Relaxed structures: Cd3PBrI2

In Cd3PBrI2, every Cd atom was replaced by Mg, Ca or Zn. Each began in the structure of Cd3PBrI2, and the atoms and the lattice relaxed within its symmetry.

Cd3PBrI2 (Pm), relaxed in r2SCAN+SOC:
{"group": "Pm", "cell": {"a": 7.221, "b": 4.434, "c": 7.764, "beta": 91.19}, "sites": [["Br", "1b", 0.3697, 0.5, 0.5866], ["Cd", "1a", 0.007, 0, 0.0022], ["Cd", "1a", 0.5387, 0, 0.7443], ["Cd", "1b", 0.9737, 0.5, 0.5912], ["I", "1a", 0.3896, 0, 0.0774], ["I", "1b", 0.8755, 0.5, 0.2148], ["P", "1a", 0.8791, 0, 0.7036]]}

Mg3PBrI2 (Pm), relaxed in PBEsol:
{"group": "Pm", "cell": {"a": 6.916, "b": 4.314, "c": 7.607, "beta": 90.62}, "sites": [["Br", "1b", 0.3783, 0.5, 0.5744], ["I", "1a", 0.3882, 0, 0.0672], ["I", "1b", 0.8713, 0.5, 0.2276], ["Mg", "1a", 0.53, 0, 0.7307], ["Mg", "1a", 0.9941, 0, 0.0138], ["Mg", "1b", 0.9898, 0.5, 0.5964], ["P", "1a", 0.8817, 0, 0.71]]}

Mg3PBrI2 (Pm), relaxed in r2SCAN+SOC:
{"group": "Pm", "cell": {"a": 6.99, "b": 4.327, "c": 7.663, "beta": 90.77}, "sites": [["Br", "1b", 0.3755, 0.5, 0.5774], ["I", "1a", 0.3862, 0, 0.0623], ["I", "1b", 0.8771, 0.5, 0.2279], ["Mg", "1a", 0.5319, 0, 0.7287], ["Mg", "1a", 0.9945, 0, 0.0132], ["Mg", "1b", 0.9878, 0.5, 0.5986], ["P", "1a", 0.8804, 0, 0.7119]]}

Ca3PBrI2 (started in Pm), relaxed in PBEsol (doubtful: it relaxed to a cell whose proportions differ from the given one's by over 8%):
{"group": "Pmm2", "cell": {"a": 4.973, "b": 5.919, "c": 8.927}, "sites": [["Br", "1c", 0.5, 0, 0.5585], ["Ca", "1a", 0, 0, 0.7238], ["Ca", "1b", 0, 0.5, 0.0266], ["Ca", "1d", 0.5, 0.5, 0.5858], ["I", "1a", 0, 0, 0.0675], ["I", "1d", 0.5, 0.5, 0.2358], ["P", "1b", 0, 0.5, 0.7221]]}

Ca3PBrI2 (started in Pm), relaxed in r2SCAN+SOC:
{"group": "Pmm2", "cell": {"a": 5.049, "b": 6.003, "c": 8.986}, "sites": [["Br", "1c", 0.5, 0, 0.5606], ["Ca", "1a", 0, 0, 0.7221], ["Ca", "1b", 0, 0.5, 0.0266], ["Ca", "1d", 0.5, 0.5, 0.5871], ["I", "1a", 0, 0, 0.0665], ["I", "1d", 0.5, 0.5, 0.2357], ["P", "1b", 0, 0.5, 0.7214]]}

Zn3PBrI2 (Pm), relaxed in PBEsol:
{"group": "Pm", "cell": {"a": 6.685, "b": 4.055, "c": 7.202, "beta": 90.91}, "sites": [["Br", "1b", 0.3722, 0.5, 0.575], ["I", "1a", 0.3856, 0, 0.0668], ["I", "1b", 0.8742, 0.5, 0.2234], ["P", "1a", 0.8791, 0, 0.7101], ["Zn", "1a", 0.0013, 0, 0.0074], ["Zn", "1a", 0.5387, 0, 0.7377], ["Zn", "1b", 0.9822, 0.5, 0.5996]]}

Zn3PBrI2 (Pm), relaxed in r2SCAN+SOC:
{"group": "Pm", "cell": {"a": 6.76, "b": 4.09, "c": 7.297, "beta": 90.75}, "sites": [["Br", "1b", 0.3726, 0.5, 0.5767], ["I", "1a", 0.3835, 0, 0.0623], ["I", "1b", 0.8779, 0.5, 0.2238], ["P", "1a", 0.8788, 0, 0.7117], ["Zn", "1a", 0.0002, 0, 0.0061], ["Zn", "1a", 0.5404, 0, 0.7365], ["Zn", "1b", 0.9799, 0.5, 0.603]]}

Ca3PBrI2 (Pm), held on the lattice of Cd3PBrI2, relaxed in r2SCAN:
{"group": "Pm", "cell": {"a": 7.223, "b": 4.436, "c": 7.761, "beta": 91.32}, "sites": [["Br", "1b", 0.3988, 0.5, 0.5264], ["Ca", "1a", 0.5256, 0, 0.7216], ["Ca", "1a", 0.9925, 0, 0.0455], ["Ca", "1b", 0.0123, 0.5, 0.5803], ["I", "1a", 0.3984, 0, 0.0873], ["I", "1b", 0.8142, 0.5, 0.2371], ["P", "1a", 0.8914, 0, 0.7219]]}

Ca3PBrI2 (Pm), held on the lattice of Cd3PBrI2, relaxed in PBEsol:
{"group": "Pm", "cell": {"a": 7.133, "b": 4.386, "c": 7.667, "beta": 91.8}, "sites": [["Br", "1b", 0.4002, 0.5, 0.5194], ["Ca", "1a", 0.5228, 0, 0.7209], ["Ca", "1a", 0.9939, 0, 0.0492], ["Ca", "1b", 0.0138, 0.5, 0.5811], ["I", "1a", 0.4025, 0, 0.0886], ["I", "1b", 0.8093, 0.5, 0.2376], ["P", "1a", 0.8909, 0, 0.7232]]}

Ca3PBrI2 (Pm), held on the lattice of Cd3PBrI2, relaxed in r2SCAN+SOC:
{"group": "Pm", "cell": {"a": 7.221, "b": 4.434, "c": 7.764, "beta": 91.2}, "sites": [["Br", "1b", 0.3994, 0.5, 0.527], ["Ca", "1a", 0.5257, 0, 0.7223], ["Ca", "1a", 0.9922, 0, 0.0449], ["Ca", "1b", 0.0125, 0.5, 0.5793], ["I", "1a", 0.398, 0, 0.0881], ["I", "1b", 0.8138, 0.5, 0.2369], ["P", "1a", 0.8917, 0, 0.7215]]}
